Relaxed structures from a DFT study of these cases:
- an O vacancy with added S near the interface of amorphous HfO2 on amorphous In2O3
- an O vacancy near the interface of amorphous HfO2 on amorphous In2O3

They can include metastable forms and reference structures, such as a clean host or a free molecule. Learned potentials proposed many of the starting structures, and made any amorphous part.

A periodic cell (Hf40In52O157S, charge +4), relaxed in r2SCAN:
250
Lattice="11 0 0 0 11 0 0 0 26.2338" pbc="T T T"
O 10.899 9.511 0.016
Hf 5.415 5.594 0.218
Hf 7.699 8.177 0.252
O 5.836 9.53 0.256
O 9.514 7.222 0.355
O 1.057 0.875 0.514
O 10.877 4.605 0.491
O 3.731 6.558 0.521
In 9.799 0.222 0.658
O 7.713 0.876 0.749
In 1.694 5.745 0.822
O 2.664 3.734 0.972
O 2.793 9.78 1.105
In 0.728 2.883 1.283
In 5.694 0.411 1.367
In 4.262 8.361 1.437
O 3.766 1.359 1.569
O 6.36 7.33 1.646
O 8.641 9.398 1.699
O 9.879 2.013 1.858
In 10.698 8.421 1.918
In 7.908 2.902 1.989
O 5.498 4.716 2.008
O 1.529 7.461 2.168
In 2.111 0.24 2.425
O 6.074 2.106 2.616
In 4.164 3.172 2.648
O 1.014 4.963 2.892
O 8.151 4.738 3.107
O 0.155 10.315 3.052
O 1.346 2.068 3.231
O 5.543 10.264 3.233
In 7.383 9.26 3.31
In 6.343 6.039 3.393
In 10.081 5.417 3.516
O 4.211 7.574 3.453
O 10.041 7.526 3.751
In 10.286 1.534 3.879
In 2.312 6.595 3.881
O 8.238 2.032 4.072
O 3.493 4.606 4.155
In 6.303 1.049 4.536
O 7.117 7.628 4.46
O 2.647 10.648 4.459
O 4.32 2.091 4.627
In 1.567 3.717 4.583
O 10.415 3.555 4.732
In 4.182 9.16 4.844
In 0.754 9.707 5.003
O 7.782 10.469 4.963
In 8.189 3.74 5.321
O 6.324 5.112 5.369
O 2.177 8.19 5.435
O 1.333 5.685 5.609
In 8.924 7.622 5.568
O 10.683 0.573 5.665
O 9.17 5.589 5.656
In 4.727 3.805 5.804
In 3.157 0.994 6.061
O 6.659 2.51 6.192
O 5.054 10.8 6.17
O 1.815 2.702 6.397
O 10.334 8.996 6.47
O 4.572 8.002 6.628
In 8.938 10.688 6.61
In 10.756 4.997 6.887
In 6 6.441 7.039
In 2.602 6.853 7.103
O 7.567 7.978 7.127
O 4.168 5.289 7.285
O 1.875 0.013 7.515
In 0.3 1.714 7.469
O 4.161 2.403 7.499
O 9.69 3.215 7.483
In 5.727 9.455 7.755
In 5.996 1.484 7.857
O 7.388 10.86 8.119
O 1.535 5.172 8.156
O 10.074 0.219 8.327
O 10.108 6.492 8.262
In 0.325 9.401 8.41
In 2.947 3.75 8.517
O 7.28 5.266 8.619
In 8.298 7.218 8.962
O 1.725 7.839 8.952
O 5.899 7.76 8.991
O 4.762 0.046 9.073
O 1.45 2.334 9.31
In 8.65 3.565 9.309
In 2.695 0.562 9.459
O 6.612 2.542 9.579
In 0.556 6.028 9.745
O 9.528 8.89 9.664
In 8.714 10.898 9.955
In 5.971 4.651 10.141
O 3.99 4.336 10.211
O 1.144 10.377 10.161
O 10.271 4.452 10.255
O 9.276 1.888 10.648
In 5.572 0.986 10.871
In 5.865 8.169 10.957
O 6.754 10.107 11.048
In 0.315 2.833 11.089
O 7.815 7.283 11.15
O 3.568 1.417 11.227
In 1.706 8.74 11.182
O 3.809 8.94 11.393
O 7.593 4.369 11.469
O 1.61 4.884 11.526
O 0.32 7.22 11.479
O 5.449 6.228 11.673
In 9.526 8.248 11.782
O 9.179 10.282 12.028
In 3.591 5.279 12.099
O 6.712 1.403 12.514
In 8.341 2.72 12.495
S 4.186 9.946 12.621
O 0.972 1.594 12.741
In 7.436 5.934 12.821
In 0.115 5.518 12.92
O 10.258 3.65 12.961
In 3.047 2.217 13.099
O 1.014 9.405 13.067
O 4.51 3.725 13.225
In 7.356 10.531 13.15
O 5.373 9.065 13.302
O 9.373 6.814 13.406
In 10.552 10.841 13.467
O 3.452 6.459 13.9
O 9.302 1.468 13.997
O 1.742 3.816 14.178
O 7.382 3.5 14.361
O 3.719 0.844 14.534
O 6.185 6.029 14.544
Hf 0.226 2.563 14.595
O 9.171 9.329 14.584
In 2.268 10.198 14.623
O 0.613 6.156 14.849
Hf 4.729 7.738 14.935
Hf 5.505 4.004 14.972
O 7.03 0.167 15.103
O 0.642 0.473 15.175
Hf 10.416 7.8 15.306
Hf 2.407 5.401 15.49
O 6.581 8.304 15.544
Hf 8.082 2.01 15.678
O 9.771 3.406 15.742
O 1.264 8.623 15.664
O 3.93 9.495 15.84
O 3.663 3.807 15.931
Hf 4.964 0.466 16.178
O 5.979 2.341 16.248
O 9.138 6.27 16.208
O 3.566 6.975 16.426
Hf 8.13 9.834 16.495
O 9.264 0.576 16.597
O 1.037 2.414 16.579
Hf 7.213 6.657 16.588
O 5.889 5.07 16.778
O 9.917 8.819 16.981
Hf 0.229 0.755 17.409
Hf 9.435 4.534 17.351
O 1.829 4.98 17.366
Hf 2.365 8.414 17.393
O 6.301 10.55 17.411
O 3.663 0.963 17.545
O 8.121 2.998 17.558
Hf 2.661 3.053 17.677
O 7.54 8.188 17.779
O 1.43 10.214 17.924
O 0.819 7.354 18.111
Hf 6.387 3.782 18.191
O 7.759 5.443 18.355
O 4.512 3.224 18.576
O 10.707 4.355 18.783
O 8.582 10.157 18.798
O 1.589 1.582 18.934
O 10.156 1.48 19.016
Hf 10.198 8.531 19.031
O 3.272 8.95 19.166
Hf 6.613 9.581 19.15
Hf 2.989 0.045 19.426
Hf 1.305 5.735 19.389
O 5.843 7.796 19.548
O 2.212 3.807 19.62
O 3.221 6.198 19.613
O 9.087 7.192 19.915
O 5.027 10.696 19.879
O 6.15 4.427 20.146
Hf 0.303 2.842 20.151
Hf 7.175 6.365 20.309
Hf 8.995 0.511 20.413
O 10.581 9.93 20.384
O 7.25 1.765 20.531
Hf 4.148 3.57 20.555
O 0.518 7.46 20.591
Hf 4.058 7.578 20.632
O 3.69 1.612 20.816
O 7.25 10.196 21.041
O 0.363 4.876 21.154
O 2.026 10.631 21.222
O 9.641 2.408 21.321
O 8.495 5.077 21.311
Hf 5.695 0.71 21.552
O 5.497 6.561 21.636
Hf 7.513 3.422 21.847
Hf 9.941 6.49 21.884
Hf 0.919 9.047 21.858
O 1.145 2.404 21.985
O 3.257 4.659 21.953
O 7.84 7.531 22.007
O 5.435 2.774 22.151
O 2.796 7.958 22.151
O 9.319 0.093 22.38
O 10.039 8.481 22.682
O 4.307 10.844 22.709
Hf 2.556 1.02 22.812
Hf 8.071 9.521 22.907
Hf 1.372 4.403 23.015
O 6.536 4.715 23.221
O 0.632 6.394 23.204
Hf 10.281 1.707 23.289
O 6.813 0.27 23.483
O 8.293 2.724 23.511
Hf 6.615 6.73 23.477
Hf 4.494 4.372 23.605
O 6.196 8.768 23.659
O 0.867 0.476 23.763
O 3.037 2.791 23.788
O 9.165 6.248 23.92
O 1.179 8.934 23.92
O 10.829 3.58 24.023
O 4.7 6.359 24.197
Hf 2.656 7.247 24.165
O 2.577 5.184 24.429
Hf 5.06 10.263 24.549
O 3.182 0.434 24.836
Hf 10.462 7.838 24.759
O 8.584 8.993 24.824
O 9.395 1.046 25.014
O 3.538 8.905 24.973
Hf 7.465 1.725 25.095
In 9.407 4.652 25.27
O 5.505 1.131 25.538
O 4.977 3.875 25.515
O 6.97 6.517 25.513
Hf 1.791 10.146 25.544
O 1.214 7.213 25.652
In 3.554 2.27 25.853
O 7.88 3.517 26.143

A periodic cell (Hf40In52O157S, charge +3, net moment 1 μB), relaxed in r2SCAN:
250
Lattice="11 0 0 0 11 0 0 0 26.2338" pbc="T T T"
Hf 7.735 8.121 0.216
Hf 5.621 5.455 0.309
O 9.543 7.163 0.281
O 5.831 9.46 0.275
O 10.971 4.577 0.388
In 1.815 5.667 0.532
O 3.914 6.404 0.503
O 1.044 0.845 0.563
In 9.825 0.229 0.663
O 7.718 0.889 0.76
O 2.707 3.671 0.986
O 2.766 9.691 1.103
In 4.26 8.275 1.319
In 5.715 0.341 1.399
In 0.738 2.906 1.376
O 3.778 1.28 1.591
O 6.529 7.144 1.599
O 8.666 9.374 1.643
O 9.881 2.01 1.911
In 10.754 8.329 1.854
In 7.897 2.874 2.033
O 1.543 7.239 2.027
O 5.606 4.587 2.092
In 2.11 0.171 2.433
O 6.095 2.008 2.663
In 4.201 3.076 2.676
O 0.958 4.755 2.869
O 0.203 10.182 3.024
O 8.186 4.694 3.163
O 1.337 1.968 3.28
O 4.307 7.48 3.339
In 7.493 9.248 3.304
O 5.617 10.203 3.268
In 6.336 6.031 3.439
In 10.118 5.391 3.559
In 2.385 6.449 3.722
O 10.025 7.5 3.705
In 10.279 1.505 3.943
O 8.24 2.002 4.114
O 3.512 4.539 4.126
O 7.113 7.643 4.458
O 2.687 10.587 4.487
In 6.335 0.977 4.605
In 1.596 3.628 4.589
O 4.347 2.03 4.657
In 4.248 9.071 4.779
O 10.424 3.494 4.879
In 0.781 9.595 4.973
O 7.876 10.431 4.978
O 2.25 8.074 5.196
In 8.148 3.737 5.318
O 6.328 5.084 5.4
O 1.306 5.631 5.496
O 9.179 5.582 5.646
In 8.896 7.604 5.578
O 10.735 0.496 5.683
In 4.76 3.727 5.829
In 3.215 0.901 6.111
O 5.114 10.732 6.181
O 6.684 2.459 6.255
O 1.884 2.622 6.387
O 10.357 8.91 6.456
O 4.592 7.946 6.6
In 9.001 10.607 6.656
In 10.771 4.887 6.796
In 2.613 6.761 6.892
In 5.97 6.374 7.146
O 4.12 5.226 7.206
O 7.54 7.968 7.152
In 0.362 1.707 7.482
O 4.2 2.342 7.53
O 9.784 3.195 7.63
O 1.932 10.956 7.598
In 5.713 9.415 7.792
In 6.046 1.475 7.983
O 1.477 5.044 8.085
O 7.472 10.848 8.209
O 10.21 0.179 8.326
O 9.787 6.071 8.427
O 1.613 7.737 8.444
In 2.965 3.709 8.531
In 0.451 9.422 8.458
O 7.16 5.239 8.641
In 8.165 7.314 9.065
O 5.907 7.787 9.087
O 4.781 10.939 9.128
O 1.506 2.244 9.324
In 8.981 4.087 9.373
In 0.586 6.22 9.517
In 2.723 0.461 9.556
O 9.616 8.876 9.606
O 6.452 2.355 9.798
In 8.869 0.057 9.911
O 4.004 4.48 10.114
In 6.02 4.41 10.222
O 1.348 10.085 10.335
O 10.64 4.635 10.543
O 9.423 2.03 10.568
In 5.492 0.826 11.022
In 0.429 2.784 11.109
In 5.561 7.955 11.109
O 7.837 7.394 11.188
O 3.51 1.364 11.315
O 7.877 4.399 11.288
O 0.48 7.122 11.367
O 3.473 7.455 11.388
O 6.282 9.855 11.537
In 9.654 8.284 11.72
In 1.86 8.659 11.721
O 5.704 5.951 11.776
O 9.091 10.367 11.892
O 1.89 4.295 11.955
In 3.659 5.416 12.028
In 8.362 2.706 12.399
O 6.827 1.331 12.478
In 0.152 5.434 12.735
O 0.912 1.506 12.791
In 7.609 5.919 12.799
S 3.737 10.076 12.922
In 2.914 2.466 13.046
O 10.244 3.612 13.013
O 4.574 3.687 13.136
O 0.237 9.004 13.187
In 7.368 10.468 13.235
O 9.476 6.812 13.336
In 10.489 10.942 13.346
O 4.629 8.88 13.487
O 9.191 1.498 13.998
O 7.288 3.703 14.237
O 3.883 6.024 14.253
O 1.644 3.74 14.451
O 8.831 9.401 14.54
O 3.639 1.061 14.619
O 0.754 6.322 14.593
O 6.464 6.299 14.567
Hf 0.096 2.564 14.66
Hf 5.379 4.327 14.84
Hf 10.505 7.956 15.025
O 6.891 0.326 15.136
In 2.236 10.506 15.112
O 0.426 0.47 15.19
Hf 4.7 7.763 15.184
Hf 2.336 5.399 15.534
Hf 7.95 2.221 15.6
O 1.348 8.666 15.573
O 9.686 3.542 15.712
O 6.429 8.487 15.853
O 3.645 3.862 16.004
O 3.949 9.642 16.035
Hf 4.999 0.615 16.223
O 5.917 2.58 16.219
O 9.281 6.431 16.194
Hf 7.328 6.803 16.53
O 3.374 7.053 16.536
Hf 8.122 10.029 16.464
O 9.123 0.807 16.588
O 0.884 2.363 16.678
O 5.786 5.401 16.727
O 10.065 9.224 16.794
Hf 9.438 4.651 17.34
O 1.656 4.978 17.371
Hf 2.219 8.44 17.446
Hf 0.058 0.735 17.465
O 8.03 3.19 17.501
O 6.295 10.705 17.484
O 3.676 1.122 17.604
Hf 2.582 3.07 17.683
O 1.582 10.391 17.687
O 7.9 8.321 17.802
Hf 6.26 3.987 18.03
O 0.636 7.417 18.113
O 7.736 5.589 18.267
O 4.435 3.382 18.56
Hf 9.926 8.575 18.808
O 8.543 10.345 18.785
O 10.61 4.399 18.853
O 1.504 1.581 19
O 10.066 1.569 19.056
Hf 6.61 9.644 19.137
O 3.123 9.017 19.197
O 5.854 7.813 19.338
Hf 2.952 0.112 19.398
Hf 1.219 5.766 19.407
O 3.146 6.258 19.54
O 2.158 3.837 19.634
O 9.076 7.188 19.927
O 4.985 10.646 19.916
O 6.153 4.456 20.076
Hf 0.26 2.875 20.178
O 10.586 9.876 20.177
Hf 7.168 6.385 20.253
Hf 8.949 0.575 20.436
Hf 4.132 3.616 20.539
Hf 4.044 7.639 20.501
O 7.227 1.766 20.593
O 0.533 7.365 20.636
O 3.711 1.647 20.766
O 7.234 10.207 21.038
O 0.326 4.857 21.202
O 1.966 10.711 21.218
O 8.462 5.094 21.281
O 9.599 2.443 21.373
O 5.492 6.642 21.496
Hf 5.652 0.734 21.55
Hf 0.88 9.052 21.713
Hf 7.484 3.454 21.847
Hf 9.933 6.486 21.852
O 1.118 2.413 22.008
O 3.224 4.683 21.968
O 7.813 7.553 22
O 2.809 8.029 22.031
O 5.401 2.812 22.146
O 9.369 0.069 22.361
O 10.038 8.485 22.614
O 4.276 10.89 22.731
Hf 2.494 1.021 22.838
Hf 8.075 9.521 22.888
Hf 1.353 4.398 23.037
O 6.477 4.766 23.172
O 0.684 6.422 23.201
Hf 10.251 1.732 23.315
Hf 6.493 6.789 23.39
O 6.806 0.307 23.492
O 8.24 2.776 23.543
Hf 4.464 4.373 23.615
O 6.178 8.819 23.631
O 3.009 2.798 23.806
O 1.181 9.008 23.8
O 0.838 0.554 23.855
O 9.249 6.246 23.893
O 10.79 3.601 24.012
O 4.578 6.411 23.959
Hf 2.641 7.286 24.003
O 2.526 5.201 24.511
Hf 5.043 10.278 24.543
Hf 10.493 7.844 24.679
O 8.601 8.975 24.783
O 3.161 0.412 24.865
O 3.54 8.885 24.933
O 9.355 1.075 25.031
Hf 7.434 1.748 25.111
In 9.4 4.689 25.287
O 6.931 6.533 25.396
O 5.005 3.848 25.499
Hf 1.773 10.089 25.533
O 5.497 1.1 25.578
O 1.292 7.352 25.596
In 3.55 2.232 25.871
O 7.822 3.6 26.193
O 10.881 9.495 26.221

A periodic cell (Hf40In52O157S, charge +4, net moment 2 μB), relaxed in r2SCAN:
250
Lattice="11 0 0 0 11 0 0 0 26.2338" pbc="T T T"
Hf 7.72 8.104 0.205
Hf 5.569 5.46 0.306
O 9.526 7.154 0.313
O 5.839 9.468 0.265
O 10.94 4.539 0.449
O 1.047 0.779 0.547
In 1.823 5.589 0.493
In 9.782 0.184 0.648
O 3.864 6.399 0.574
O 7.714 0.861 0.741
O 2.688 3.618 0.972
In 0.724 2.789 1.227
O 2.685 9.565 1.176
In 4.335 8.286 1.335
In 5.74 0.34 1.393
O 3.79 1.242 1.589
O 6.462 7.184 1.614
O 8.629 9.364 1.66
O 9.867 1.968 1.885
In 10.656 8.376 1.876
In 7.911 2.903 2.032
O 5.616 4.574 2.08
O 1.475 7.224 2.054
In 2.113 0.165 2.434
O 6.128 2 2.66
In 4.22 3.054 2.668
O 1.078 5.084 2.834
O 8.24 4.777 2.985
O 0.189 10.213 3.025
O 1.354 2.056 3.189
In 7.443 9.236 3.319
O 5.593 10.211 3.262
In 6.466 5.965 3.42
O 4.28 7.556 3.363
In 10.117 5.415 3.515
O 10.053 7.527 3.732
In 2.481 6.51 3.8
In 10.298 1.553 3.912
O 3.557 4.542 4.113
O 8.268 2.118 4.162
In 1.648 3.677 4.544
O 7.136 7.61 4.461
O 2.655 10.639 4.484
In 6.354 1.012 4.607
O 4.369 2.04 4.654
O 10.52 3.579 4.72
In 4.232 9.13 4.803
O 7.87 10.477 4.943
In 0.762 9.633 4.983
O 2.243 8.131 5.238
O 6.406 5.043 5.407
In 8.237 3.692 5.545
O 1.402 5.648 5.524
O 9.222 5.579 5.612
In 8.915 7.604 5.592
O 10.705 0.542 5.659
In 4.792 3.734 5.832
In 3.206 0.931 6.112
O 5.091 10.73 6.18
O 6.685 2.422 6.303
O 1.858 2.64 6.342
O 10.341 8.949 6.455
O 4.6 7.948 6.601
In 8.973 10.633 6.644
In 10.836 4.962 6.784
In 2.66 6.801 6.941
In 5.997 6.379 7.126
O 7.548 7.968 7.146
O 4.155 5.234 7.202
In 0.351 1.725 7.454
O 4.178 2.354 7.522
O 9.707 3.252 7.465
O 1.907 10.978 7.584
In 5.697 9.418 7.808
In 6.008 1.462 8.017
O 1.5 5.067 8.103
O 7.451 10.84 8.206
O 10.185 0.216 8.306
O 9.806 6.103 8.39
In 2.973 3.722 8.547
O 1.605 7.762 8.456
In 0.431 9.445 8.456
O 7.18 5.229 8.627
In 8.172 7.326 9.066
O 5.916 7.781 9.084
O 4.755 10.941 9.132
O 1.477 2.266 9.297
In 8.975 4.088 9.337
In 0.586 6.236 9.528
In 2.696 0.478 9.552
O 9.611 8.896 9.601
O 6.423 2.362 9.813
In 8.854 0.066 9.905
O 4.009 4.506 10.114
In 6.024 4.427 10.226
O 1.328 10.101 10.331
O 9.401 2.061 10.516
O 10.627 4.629 10.493
In 5.467 0.836 11.043
In 0.415 2.799 11.107
In 5.558 7.965 11.108
O 7.843 7.403 11.183
O 3.486 1.39 11.299
O 7.877 4.414 11.282
O 0.469 7.127 11.374
O 3.467 7.468 11.377
O 6.283 9.867 11.522
In 9.65 8.3 11.726
In 1.855 8.671 11.714
O 5.702 5.967 11.778
O 1.875 4.322 11.937
O 9.091 10.386 11.885
In 3.655 5.431 12.032
In 8.353 2.718 12.387
O 6.824 1.338 12.479
O 0.901 1.516 12.783
In 0.153 5.446 12.75
In 7.607 5.927 12.799
S 3.736 10.083 12.919
In 2.902 2.478 13.047
O 10.241 3.621 12.992
O 4.563 3.696 13.131
O 0.238 9.013 13.185
In 7.366 10.474 13.23
O 9.472 6.82 13.34
In 10.482 10.946 13.353
O 4.636 8.89 13.478
O 9.19 1.511 13.989
O 7.281 3.701 14.232
O 3.875 6.032 14.253
O 1.636 3.753 14.439
O 8.831 9.414 14.53
O 3.635 1.064 14.612
O 0.748 6.325 14.609
O 6.458 6.296 14.568
Hf 0.09 2.572 14.655
Hf 5.377 4.326 14.839
Hf 10.498 7.958 15.027
O 6.888 0.327 15.134
In 2.234 10.503 15.102
O 0.43 0.479 15.189
Hf 4.698 7.771 15.18
Hf 2.337 5.404 15.541
Hf 7.947 2.222 15.596
O 1.341 8.67 15.578
O 9.682 3.55 15.706
O 6.432 8.485 15.849
O 3.637 3.858 16
O 3.949 9.645 16.028
Hf 4.996 0.614 16.221
O 5.915 2.58 16.219
O 9.275 6.428 16.2
Hf 7.321 6.795 16.531
O 3.376 7.059 16.539
Hf 8.114 10.028 16.46
O 9.123 0.802 16.582
O 0.88 2.373 16.676
O 5.784 5.391 16.728
O 10.05 9.206 16.789
Hf 9.438 4.647 17.344
O 1.665 4.982 17.384
Hf 0.059 0.74 17.458
O 8.032 3.185 17.5
Hf 2.21 8.438 17.451
O 6.289 10.699 17.482
O 3.67 1.116 17.603
Hf 2.581 3.067 17.683
O 1.571 10.385 17.7
O 7.885 8.313 17.811
Hf 6.26 3.978 18.03
O 0.635 7.415 18.135
O 7.732 5.581 18.273
O 4.433 3.376 18.563
Hf 9.91 8.566 18.804
O 8.539 10.337 18.782
O 10.612 4.389 18.86
O 1.503 1.577 18.998
O 10.066 1.554 19.057
Hf 6.604 9.634 19.134
O 3.121 9 19.206
Hf 2.948 0.102 19.394
Hf 1.222 5.756 19.417
O 5.851 7.802 19.364
O 2.156 3.826 19.645
O 3.154 6.232 19.573
O 9.085 7.168 19.933
O 4.98 10.641 19.913
O 6.154 4.444 20.083
Hf 0.258 2.863 20.176
O 10.571 9.848 20.194
Hf 7.168 6.371 20.256
Hf 8.951 0.554 20.436
Hf 4.125 3.611 20.539
Hf 4.044 7.627 20.518
O 7.227 1.746 20.598
O 0.547 7.342 20.669
O 3.708 1.638 20.77
O 7.23 10.186 21.039
O 0.321 4.838 21.218
O 1.964 10.692 21.219
O 8.46 5.08 21.291
O 9.602 2.423 21.373
Hf 5.646 0.722 21.542
O 5.491 6.62 21.522
Hf 0.875 9.036 21.726
Hf 7.487 3.435 21.844
Hf 9.934 6.469 21.858
O 1.115 2.395 22.018
O 3.223 4.666 21.992
O 7.818 7.534 22.01
O 5.401 2.799 22.149
O 2.815 8.011 22.061
O 9.366 0.048 22.365
O 10.041 8.463 22.636
O 4.275 10.872 22.734
Hf 2.491 0.996 22.837
Hf 8.072 9.502 22.886
Hf 1.351 4.375 23.041
O 6.486 4.737 23.193
O 0.675 6.391 23.234
Hf 10.259 1.707 23.306
Hf 6.502 6.759 23.397
O 6.805 0.279 23.493
O 8.256 2.756 23.537
Hf 4.476 4.34 23.616
O 6.179 8.787 23.647
O 0.839 0.513 23.846
O 3.023 2.762 23.814
O 1.181 8.964 23.827
O 9.237 6.221 23.914
O 4.588 6.373 24.013
Hf 2.647 7.257 24.02
O 10.812 3.563 24.053
O 2.519 5.169 24.534
Hf 5.046 10.259 24.535
Hf 10.488 7.809 24.694
O 8.598 8.955 24.792
O 3.157 0.363 24.888
O 9.365 1.055 25.027
O 3.545 8.85 24.967
Hf 7.442 1.725 25.096
In 9.392 4.647 25.286
O 6.922 6.508 25.423
O 4.993 3.837 25.517
Hf 1.775 10.034 25.544
O 5.497 1.09 25.565
O 1.289 7.314 25.632
In 3.578 2.195 25.859
O 7.83 3.554 26.178
O 10.866 9.466 26.23

A periodic cell (Hf40In52O157S, charge +4), relaxed in r2SCAN:
250
Lattice="11 0 0 0 11 0 0 0 26.2338" pbc="T T T"
Hf 7.696 8.119 0.231
Hf 5.501 5.493 0.262
O 9.5 7.166 0.315
O 5.795 9.482 0.27
O 10.899 4.548 0.416
O 1.019 0.83 0.548
O 3.797 6.443 0.487
In 9.79 0.203 0.67
In 1.719 5.668 0.668
O 7.69 0.856 0.76
O 2.662 3.676 0.964
O 2.752 9.716 1.101
In 0.708 2.866 1.34
In 4.232 8.288 1.345
In 5.676 0.356 1.396
O 3.745 1.302 1.583
O 6.403 7.206 1.583
O 8.645 9.37 1.656
O 9.857 1.986 1.902
In 10.716 8.361 1.886
In 7.888 2.886 2.012
O 5.543 4.635 2.047
O 1.523 7.319 2.071
In 2.09 0.181 2.438
O 6.071 2.046 2.632
In 4.172 3.105 2.653
O 0.966 4.816 2.844
O 8.153 4.732 3.129
O 0.172 10.218 3.052
O 1.311 1.991 3.265
In 7.471 9.295 3.319
O 5.587 10.235 3.278
In 6.271 6.083 3.407
O 4.28 7.503 3.375
In 10.099 5.404 3.533
O 10.024 7.504 3.724
In 2.355 6.496 3.76
In 10.255 1.511 3.944
O 8.222 2.039 4.082
O 3.482 4.566 4.114
O 7.111 7.664 4.444
O 2.67 10.606 4.482
In 6.316 1.016 4.573
O 4.319 2.063 4.628
In 1.573 3.647 4.574
O 10.405 3.531 4.834
In 4.24 9.106 4.811
In 0.771 9.625 5.002
O 7.872 10.488 4.965
In 8.102 3.803 5.237
O 2.246 8.108 5.242
O 6.289 5.142 5.355
O 1.301 5.644 5.506
In 8.89 7.616 5.573
O 10.713 0.525 5.702
O 9.162 5.591 5.666
In 4.73 3.775 5.792
In 3.189 0.944 6.077
O 6.65 2.541 6.18
O 5.092 10.785 6.201
O 1.832 2.627 6.386
O 10.343 8.924 6.467
O 4.611 7.991 6.631
In 8.995 10.63 6.663
In 10.771 4.882 6.793
In 2.615 6.778 6.908
In 5.983 6.407 7.116
O 4.132 5.261 7.207
O 7.546 7.988 7.165
In 0.354 1.672 7.523
O 4.179 2.38 7.495
O 1.892 10.941 7.554
O 9.846 3.188 7.677
In 5.754 9.44 7.818
In 6.043 1.511 7.866
O 1.491 5.05 8.086
O 7.431 10.891 8.103
O 10.173 0.159 8.397
O 9.82 6.064 8.45
In 2.989 3.742 8.535
O 1.641 7.753 8.467
In 0.431 9.409 8.484
O 7.188 5.295 8.595
O 4.765 0.034 9.124
In 8.193 7.311 9.063
O 5.925 7.846 9.168
O 1.627 2.196 9.412
In 9.005 4.096 9.371
In 2.742 0.382 9.465
In 0.62 6.223 9.533
O 9.668 8.843 9.641
O 6.464 2.473 9.663
In 8.76 10.894 9.992
O 4.024 4.529 10.124
In 6.055 4.516 10.183
O 1.44 10.055 10.36
O 10.711 4.593 10.53
O 9.394 1.926 10.6
In 5.751 0.916 10.861
O 6.864 10.122 10.907
In 0.358 2.703 11.1
O 7.924 4.373 11.247
O 7.995 7.365 11.193
In 5.853 8.132 11.218
O 0.667 7.143 11.381
O 3.642 1.038 11.564
O 5.809 6.007 11.721
In 9.816 8.251 11.748
O 1.999 4.429 11.949
In 1.992 8.763 11.87
In 3.775 5.572 12.014
O 3.746 7.761 11.98
O 9.248 10.287 12.055
In 8.404 2.683 12.4
O 6.824 1.323 12.549
In 0.248 5.427 12.729
O 0.992 1.569 12.792
In 7.721 5.902 12.781
S 3.813 10.947 12.801
O 10.301 3.62 12.996
In 2.814 2.787 13.075
O 4.641 3.697 13.065
In 7.392 10.367 13.146
O 6.085 8.735 13.244
O 9.607 6.785 13.34
O 0.398 8.986 13.281
In 10.649 10.926 13.434
O 3.644 0.982 14.041
O 9.315 1.509 14.01
O 7.371 3.73 14.137
O 4.07 6.011 14.206
O 1.641 3.815 14.524
O 0.938 6.377 14.515
O 6.633 6.271 14.571
Hf 0.11 2.592 14.72
Hf 4.96 7.902 14.706
Hf 5.473 4.362 14.767
O 9.041 9.271 14.806
O 7.088 0.29 15.074
Hf 10.616 7.867 15.057
O 0.564 0.505 15.235
O 4.208 9.804 15.202
Hf 8.016 2.25 15.538
Hf 2.501 5.554 15.538
O 9.67 3.62 15.671
In 2.319 10.556 15.652
O 1.311 8.674 15.836
O 3.714 3.922 15.949
Hf 5.181 0.573 15.957
O 5.956 2.543 16.037
O 6.292 8.405 16.036
O 9.339 6.459 16.224
O 3.459 7.268 16.354
Hf 7.319 6.808 16.54
Hf 8.252 10.103 16.538
O 9.176 0.921 16.614
O 0.786 2.403 16.744
O 5.822 5.327 16.696
O 3.449 1.125 16.808
O 10.226 9.677 17.186
Hf 9.412 4.664 17.336
O 1.716 5.036 17.308
O 6.213 10.718 17.387
Hf 0.063 0.63 17.531
Hf 2.582 3.061 17.505
O 7.999 3.189 17.462
Hf 2.255 8.178 17.665
O 8.034 8.357 17.773
O 1.783 10.267 17.806
Hf 6.21 3.907 17.986
O 0.486 7.33 18.122
O 7.715 5.576 18.269
O 4.446 3.023 18.512
O 10.611 4.333 18.813
O 8.372 10.442 18.846
Hf 9.922 8.563 18.904
O 1.609 1.523 18.957
O 10.131 1.472 19.11
Hf 6.514 9.695 19.116
O 2.97 6.501 19.247
O 3.291 9.015 19.282
Hf 1.127 5.707 19.391
O 5.863 7.828 19.392
Hf 2.919 0.043 19.546
O 2.189 3.846 19.541
O 4.998 10.866 19.815
O 6.027 4.447 19.982
O 9.03 7.136 19.965
Hf 0.3 2.819 20.158
Hf 7.131 6.353 20.234
O 10.506 9.868 20.281
Hf 8.913 0.569 20.48
Hf 4.101 3.504 20.483
Hf 4.009 7.535 20.538
O 7.215 1.762 20.636
O 0.474 7.358 20.63
O 3.606 1.602 20.908
O 7.122 10.171 21.072
O 0.305 4.814 21.165
O 1.934 10.622 21.237
O 8.409 5.055 21.278
O 9.617 2.42 21.367
O 5.466 6.561 21.511
Hf 5.644 0.722 21.597
Hf 0.828 8.981 21.784
Hf 7.47 3.424 21.886
O 3.228 4.683 21.859
Hf 9.87 6.456 21.868
O 1.117 2.377 21.989
O 7.778 7.527 22.013
O 2.772 7.942 22.047
O 5.388 2.799 22.126
O 9.295 0.055 22.405
O 9.991 8.449 22.65
O 4.252 10.809 22.717
Hf 2.506 1.004 22.849
Hf 8.021 9.492 22.899
Hf 1.335 4.379 23
O 6.468 4.73 23.198
O 0.632 6.386 23.177
Hf 10.244 1.698 23.317
Hf 6.503 6.748 23.416
O 6.764 0.288 23.506
O 8.25 2.75 23.554
Hf 4.436 4.37 23.564
O 6.147 8.78 23.661
O 0.825 0.502 23.83
O 3.002 2.786 23.767
O 1.149 8.946 23.847
O 9.185 6.212 23.906
O 10.797 3.574 24.001
O 4.585 6.392 24.009
Hf 2.613 7.243 24.064
O 2.53 5.169 24.425
Hf 5.018 10.25 24.564
Hf 10.445 7.809 24.718
O 8.56 8.96 24.801
O 3.149 0.418 24.855
O 9.353 1.058 25.041
O 3.495 8.877 24.952
Hf 7.421 1.718 25.125
In 9.373 4.631 25.266
O 6.913 6.51 25.427
O 4.96 3.857 25.466
Hf 1.747 10.107 25.536
O 5.471 1.104 25.574
O 1.22 7.236 25.607
In 3.544 2.247 25.857
O 7.812 3.545 26.177
O 10.868 9.474 26.229
